Relaxed surfaces of PbPd5 (P-3m1)

Miller indices refer to the conventional cell with roughly a = 5.7 Å, c = 13.9 Å. A slab's termination, or an adsorbate's site, needn't be the most stable one. Unless it was free, the lattice is the bulk crystal's, which may come from another functional.

A (0001) slab (4 Pb and 20 Pd atoms), relaxed in RPBE with the first 12 atoms held:
24
Lattice="5.7995 0 0 -2.8997 5.0225 0 0 0 26.1807" pbc="T T F"
Pb 0 0 5.809
Pd 2.9 0 6.034
Pd -1.45 2.511 6.034
Pd 1.45 2.511 6.034
Pd 1.444 0.834 8.299
Pd 4.355 0.834 8.299
Pd 0 3.348 8.288
Pd 2.9 3.355 8.299
Pd 0 1.694 10.558
Pd 2.9 1.674 10.595
Pd -1.433 4.176 10.558
Pd 1.433 4.176 10.558
Pb 0 0 12.866
Pd 2.9 0.018 12.899
Pd 1.465 2.502 12.899
Pd 4.334 2.502 12.899
Pd 1.459 0.842 15.296
Pd 4.34 0.842 15.296
Pb 0 3.348 15.263
Pd 2.9 3.337 15.296
Pd 0 1.658 17.624
Pd -1.464 4.194 17.624
Pd 1.464 4.194 17.624
Pb 2.9 1.674 17.838

A (0001) slab with H added as an adsorbate (1 H, 12 Pb and 60 Pd atoms), relaxed in RPBE with the first 36 atoms held:
73
Lattice="0 10.0449 0 -8.6992 5.0225 0 0 0 26.1807" pbc="T T F"
Pb -2.9 1.674 5.84
Pb -5.799 6.697 5.84
Pb 0 6.697 5.84
Pd 0 1.659 6.051
Pd -7.263 4.193 6.051
Pd -4.336 4.193 6.051
Pd -1.463 4.193 6.051
Pd -2.9 6.681 6.051
Pd -7.236 9.216 6.051
Pd -4.363 9.216 6.051
Pd -1.437 9.216 6.051
Pd -5.799 11.704 6.051
Pd -1.459 0.843 8.381
Pb -5.799 3.348 8.409
Pd -2.9 3.337 8.381
Pb 0 3.348 8.409
Pd -7.24 5.865 8.381
Pd -4.359 5.865 8.381
Pd -1.44 5.865 8.381
Pd -5.799 8.36 8.381
Pb -2.9 8.371 8.409
Pd 0 8.36 8.381
Pd -7.259 10.888 8.381
Pd -4.34 10.888 8.381
Pb 0 0 10.811
Pd -4.338 2.505 10.779
Pd -1.461 2.505 10.779
Pd -5.799 5.035 10.779
Pb -2.9 5.022 10.811
Pd 0 5.035 10.779
Pd -7.238 7.527 10.779
Pd -4.361 7.527 10.779
Pd -1.439 7.527 10.779
Pb -5.799 10.045 10.811
Pd -2.9 10.058 10.779
Pd -7.26 12.55 10.779
Pd -2.9 1.674 13.082
Pd -0.002 1.691 13.129
Pd -7.236 4.177 13.123
Pd -4.363 4.175 13.129
Pd -1.436 4.175 13.129
Pd -5.799 6.697 13.083
Pd -2.9 6.713 13.123
Pd 0 6.697 13.083
Pd -7.263 9.2 13.123
Pd -4.334 9.201 13.129
Pd -1.465 9.201 13.129
Pd -5.798 11.736 13.129
Pd -1.448 0.836 15.394
Pd -5.795 3.346 15.405
Pd -0.004 3.346 15.405
Pd -2.9 3.35 15.394
Pd -7.252 5.854 15.384
Pd -4.343 5.86 15.384
Pd -1.456 5.86 15.384
Pd -5.803 8.376 15.384
Pd -2.9 8.376 15.405
Pd -7.247 10.876 15.384
Pd -4.351 10.881 15.394
Pd -8.695 13.399 15.384
Pd -4.362 2.518 17.701
Pd -1.438 2.518 17.701
Pd -5.796 5.025 17.658
Pd -0.003 5.025 17.658
Pd -7.249 7.529 17.658
Pd -4.354 7.535 17.658
Pd -1.446 7.535 17.658
Pd -2.9 10.031 17.701
Pd -7.25 12.552 17.658
Pb -8.682 5.012 17.877
Pb -2.9 5.043 17.877
Pb -5.817 10.035 17.877
H -2.9 1.674 18.375

A (0001) slab with H added as an adsorbate (1 H, 12 Pb and 60 Pd atoms), relaxed in RPBE with the first 36 atoms held:
73
Lattice="0 10.0449 0 -8.6992 5.0225 0 0 0 26.1807" pbc="T T F"
Pb 0 0 5.809
Pb -2.9 5.022 5.809
Pb -5.799 10.045 5.809
Pd -4.35 2.511 6.034
Pd -1.45 2.511 6.034
Pd -5.799 5.022 6.034
Pd 0 5.022 6.034
Pd -7.25 7.534 6.034
Pd -4.349 7.534 6.034
Pd -1.45 7.534 6.034
Pd -2.9 10.045 6.034
Pd -7.249 12.556 6.034
Pd -1.444 0.834 8.299
Pd -5.799 3.348 8.288
Pd 0 3.348 8.288
Pd -2.9 3.355 8.299
Pd -7.255 5.856 8.299
Pd -4.344 5.856 8.299
Pd -1.455 5.856 8.299
Pd -5.799 8.377 8.299
Pd -2.9 8.371 8.288
Pd 0 8.377 8.299
Pd -7.244 10.879 8.299
Pd -4.355 10.879 8.299
Pd -2.9 1.674 10.595
Pd 0 1.694 10.558
Pd -7.232 4.176 10.558
Pd -4.367 4.176 10.558
Pd -1.433 4.176 10.558
Pd -5.799 6.697 10.595
Pd -2.9 6.716 10.558
Pd 0 6.697 10.595
Pd -7.266 9.198 10.558
Pd -4.333 9.198 10.558
Pd -1.467 9.198 10.558
Pd -5.799 11.739 10.558
Pb 0 0.003 12.872
Pd -1.467 2.501 12.906
Pd -5.798 5.04 12.903
Pb -2.897 5.021 12.872
Pd 0 5.042 12.906
Pd -7.232 7.524 12.906
Pd -4.364 7.523 12.903
Pd -1.434 7.526 12.903
Pb -5.802 10.043 12.872
Pd -2.901 10.063 12.903
Pd -7.266 12.549 12.903
Pd -4.335 12.546 12.903
Pd -1.454 0.847 15.312
Pb -5.799 3.348 15.267
Pd -2.893 3.34 15.312
Pb 0 3.348 15.293
Pd -7.245 5.869 15.312
Pd -4.357 5.864 15.3
Pd -1.439 5.858 15.312
Pd -5.806 8.362 15.312
Pb -2.9 8.371 15.267
Pd 0 8.362 15.3
Pd -7.26 10.881 15.312
Pd -4.342 10.886 15.3
Pd -7.269 4.198 17.623
Pd -4.329 4.196 17.623
Pd -2.899 6.673 17.623
Pd -4.37 9.218 17.623
Pd -1.43 9.22 17.623
Pd -5.801 11.696 17.623
Pd 0 1.678 17.723
Pd -1.447 4.184 17.723
Pd -7.252 9.206 17.723
Pb -5.793 6.693 17.851
Pb 0 6.704 17.851
Pb -2.906 11.716 17.851
H 0 3.348 18.531

A (0001) slab with H added as an adsorbate (1 H, 12 Pb and 60 Pd atoms), relaxed in RPBE with the first 36 atoms held:
73
Lattice="0 10.0449 0 -8.6992 5.0225 0 0 0 26.1807" pbc="T T F"
Pb -2.9 1.674 5.84
Pb -5.799 6.697 5.84
Pb 0 6.697 5.84
Pd 0 1.659 6.051
Pd -7.263 4.193 6.051
Pd -4.336 4.193 6.051
Pd -1.463 4.193 6.051
Pd -2.9 6.681 6.051
Pd -7.236 9.216 6.051
Pd -4.363 9.216 6.051
Pd -1.437 9.216 6.051
Pd -5.799 11.704 6.051
Pd -1.459 0.843 8.381
Pb -5.799 3.348 8.409
Pd -2.9 3.337 8.381
Pb 0 3.348 8.409
Pd -7.24 5.865 8.381
Pd -4.359 5.865 8.381
Pd -1.44 5.865 8.381
Pd -5.799 8.36 8.381
Pb -2.9 8.371 8.409
Pd 0 8.36 8.381
Pd -7.259 10.888 8.381
Pd -4.34 10.888 8.381
Pb 0 0 10.811
Pd -4.338 2.505 10.779
Pd -1.461 2.505 10.779
Pd -5.799 5.035 10.779
Pb -2.9 5.022 10.811
Pd 0 5.035 10.779
Pd -7.238 7.527 10.779
Pd -4.361 7.527 10.779
Pd -1.439 7.527 10.779
Pb -5.799 10.045 10.811
Pd -2.9 10.058 10.779
Pd -7.26 12.55 10.779
Pd -2.9 1.674 13.086
Pd 0.001 1.691 13.124
Pd -7.237 4.178 13.137
Pd -4.362 4.178 13.137
Pd -1.436 4.177 13.124
Pd -5.799 6.697 13.086
Pd -2.9 6.713 13.124
Pd 0 6.697 13.086
Pd -7.264 9.2 13.124
Pd -4.335 9.2 13.124
Pd -1.464 9.199 13.124
Pd -5.799 11.733 13.137
Pd -1.443 0.833 15.386
Pd -5.799 3.348 15.408
Pd 0 3.348 15.395
Pd -2.902 3.351 15.394
Pd -7.251 5.856 15.394
Pd -4.348 5.856 15.394
Pd -1.457 5.855 15.386
Pd -5.799 8.379 15.386
Pd -2.9 8.371 15.395
Pd -7.246 10.883 15.394
Pd -4.353 10.883 15.394
Pd -8.697 13.396 15.394
Pd -4.333 2.502 17.719
Pd -1.45 2.512 17.659
Pd -5.799 5.041 17.719
Pd 0 5.022 17.659
Pd -7.25 7.534 17.659
Pd -4.349 7.534 17.659
Pd -1.45 7.534 17.659
Pd -2.9 10.044 17.659
Pd -7.266 12.547 17.719
Pb -0.014 0.008 17.881
Pb -2.885 5.031 17.881
Pb -5.799 10.028 17.881
H -5.799 3.348 18.366

A (0001) slab with S added as an adsorbate (12 Pb, 60 Pd and 1 S atoms), relaxed in RPBE with the first 36 atoms held:
73
Lattice="0 10.0449 0 -8.6992 5.0225 0 0 0 26.1807" pbc="T T F"
Pb -2.9 1.674 5.84
Pb -5.799 6.697 5.84
Pb 0 6.697 5.84
Pd 0 1.659 6.051
Pd -7.263 4.193 6.051
Pd -4.336 4.193 6.051
Pd -1.463 4.193 6.051
Pd -2.9 6.681 6.051
Pd -7.236 9.216 6.051
Pd -4.363 9.216 6.051
Pd -1.437 9.216 6.051
Pd -5.799 11.704 6.051
Pd -1.459 0.843 8.381
Pb -5.799 3.348 8.409
Pd -2.9 3.337 8.381
Pb 0 3.348 8.409
Pd -7.24 5.865 8.381
Pd -4.359 5.865 8.381
Pd -1.44 5.865 8.381
Pd -5.799 8.36 8.381
Pb -2.9 8.371 8.409
Pd 0 8.36 8.381
Pd -7.259 10.888 8.381
Pd -4.34 10.888 8.381
Pb 0 0 10.811
Pd -4.338 2.505 10.779
Pd -1.461 2.505 10.779
Pd -5.799 5.035 10.779
Pb -2.9 5.022 10.811
Pd 0 5.035 10.779
Pd -7.238 7.527 10.779
Pd -4.361 7.527 10.779
Pd -1.439 7.527 10.779
Pb -5.799 10.045 10.811
Pd -2.9 10.058 10.779
Pd -7.26 12.55 10.779
Pd -2.9 1.674 13.087
Pd 0.001 1.691 13.128
Pd -7.228 4.173 13.12
Pd -4.364 4.178 13.128
Pd -1.435 4.178 13.128
Pd -5.799 6.697 13.079
Pd -2.9 6.721 13.12
Pd 0 6.697 13.079
Pd -7.27 9.196 13.12
Pd -4.336 9.199 13.128
Pd -1.464 9.199 13.128
Pd -5.8 11.736 13.128
Pd -1.445 0.834 15.391
Pd -5.774 3.334 15.417
Pd -0.026 3.334 15.417
Pd -2.9 3.354 15.391
Pd -7.242 5.844 15.373
Pd -4.34 5.874 15.373
Pd -1.46 5.874 15.373
Pd -5.817 8.372 15.373
Pd -2.9 8.4 15.417
Pd -7.257 10.866 15.373
Pd -4.354 10.879 15.391
Pd -8.682 13.394 15.373
Pd -5.767 5.029 17.646
Pd -0.032 5.029 17.646
Pd -7.26 7.503 17.646
Pd -4.371 7.559 17.646
Pd -1.428 7.559 17.646
Pd -7.238 12.525 17.646
Pd -4.387 2.533 17.7
Pd -1.413 2.533 17.7
Pd -2.9 10.002 17.7
Pb -8.625 4.98 17.855
Pb -2.9 5.108 17.855
Pb -5.873 10.002 17.855
S -2.9 1.674 19.253

A (0001) slab with S added as an adsorbate (12 Pb, 60 Pd and 1 S atoms), relaxed in RPBE with the first 36 atoms held:
73
Lattice="0 10.0449 0 -8.6992 5.0225 0 0 0 26.1807" pbc="T T F"
Pb -2.9 1.674 5.84
Pb -5.799 6.697 5.84
Pb 0 6.697 5.84
Pd 0 1.659 6.051
Pd -7.263 4.193 6.051
Pd -4.336 4.193 6.051
Pd -1.463 4.193 6.051
Pd -2.9 6.681 6.051
Pd -7.236 9.216 6.051
Pd -4.363 9.216 6.051
Pd -1.437 9.216 6.051
Pd -5.799 11.704 6.051
Pd -1.459 0.843 8.381
Pb -5.799 3.348 8.409
Pd -2.9 3.337 8.381
Pb 0 3.348 8.409
Pd -7.24 5.865 8.381
Pd -4.359 5.865 8.381
Pd -1.44 5.865 8.381
Pd -5.799 8.36 8.381
Pb -2.9 8.371 8.409
Pd 0 8.36 8.381
Pd -7.259 10.888 8.381
Pd -4.34 10.888 8.381
Pb 0 0 10.811
Pd -4.338 2.505 10.779
Pd -1.461 2.505 10.779
Pd -5.799 5.035 10.779
Pb -2.9 5.022 10.811
Pd 0 5.035 10.779
Pd -7.238 7.527 10.779
Pd -4.361 7.527 10.779
Pd -1.439 7.527 10.779
Pb -5.799 10.045 10.811
Pd -2.9 10.058 10.779
Pd -7.26 12.55 10.779
Pd -2.904 1.677 13.085
Pd -0.001 1.691 13.122
Pd -7.239 4.18 13.125
Pd -4.36 4.18 13.125
Pd -1.435 4.178 13.122
Pd -5.799 6.691 13.085
Pd -2.899 6.713 13.122
Pd -7.264 9.199 13.122
Pd -4.335 9.199 13.122
Pd -1.465 9.2 13.122
Pd -8.695 11.722 13.085
Pd -5.799 11.731 13.125
Pd -1.455 0.84 15.378
Pd -5.799 3.348 15.379
Pd 0 3.348 15.387
Pd -2.914 3.357 15.387
Pd -7.249 5.843 15.387
Pd -4.349 5.843 15.387
Pd -1.445 5.862 15.378
Pd -5.799 8.365 15.378
Pd -2.9 8.371 15.387
Pd -7.235 10.89 15.387
Pd -4.364 10.89 15.387
Pd -8.685 13.402 15.387
Pd -1.469 2.543 17.635
Pd -7.267 7.501 17.635
Pd -4.331 7.501 17.635
Pd -1.431 7.566 17.635
Pd -8.662 10.045 17.635
Pd -2.937 10.045 17.635
Pd -4.324 2.496 17.703
Pd -5.799 5.052 17.703
Pd -7.275 12.541 17.703
Pb -0.082 0.047 17.876
Pb -2.818 5.07 17.876
Pb -5.799 9.951 17.876
S -5.799 3.348 19.256
